Orthorhombic BaSrZnAs2 from first principles

This crystal was built from BaSrZnP2 (Cmc21; itself a constructed crystal) by replacing P by As.

The geometry is from r2SCAN (our DFT code, 500 eV cutoff) under symmetry constraints. Values from the hybrid HSE06 (our DFT code) and PBEsol (our DFT code) follow a separate relaxation.

Computing times, on virtual CPUs of a shared AMD EPYC server
Method | k-points | One run
r2SCAN (our DFT code) | 7×4×7 | 2.1 min on 2 CPUs
PBEsol (our DFT code) | 7×4×7 | 2.2 min on 1 CPU
TASK (VASP) | 7×4×7 | not given
B1WC (VASP) | 4×2×4 | not given
HSE06 (our DFT code) | 4×2×4 | 1.7 min on 2 CPUs
One run is the wall time to compute the 10-atom cell from scratch, at fixed geometry with those k-points, plus any analysis of its bands, orbitals and charges, which differs between methods. Semilocal runs correct the energies, forces and stresses of HSE06 (our DFT code) for a coarse k-mesh, and a single run's time leaves them out.

For the thermal conductivity, force constants were fitted to randomly displaced supercells, with k-meshes of their own, for the phonons' Boltzmann equation with three-phonon, four-phonon and isotope scattering. The crystal is perfect, ordered and at its 0 K volume, and conduction and scattering by electrons are left out. With r2SCAN or PBEsol, half of about 90 measured crystals came within a fifth and nine in ten within a factor of 2, not counting the softest and most anharmonic, for which no value is given. Heat that tunnels between modes is added, by Wigner's formula. A random alloy can conduct several times less than an ordered one, and tens of times less if its masses differ widely. A learned potential lacks long-range dipole forces, and is typically 10 to 25% from DFT. The HSE06 k-mesh is coarse, which can put its gap about 0.05 eV off.

Orthorhombic, Cmc21 (No. 36), with a = 4.423 Å, b = 17.156 Å, c = 7.613 Å
As 4a (0, 0.1590, 0.403), 4a (0, 0.4417, 0.468)
Zn 4a (0, 0.5885, 0.326)
Sr 4a (0, 0.0293, 0.675)
Ba 4a (0, 0.2058, 0.993)

Property | r2SCAN | HSE06 | PBEsol
Band gap (eV) | 0.82 | 1.12 | 0.46
Formation energy (eV/atom) | −1.168 | −1.116 | −0.980
Volume per atom (Å³) | 28.88 | 28.99 | 27.80
Mean lattice thermal conductivity at 300 K (W/(m K)) | 1.35 | n/a | 1.65

In r2SCAN the gap is direct; the valence edge is mainly As p. TASK in the program VASP disagrees on the band gap, giving 1.45 eV.

At 0 K, r2SCAN finds no imaginary vibration at the zone centre.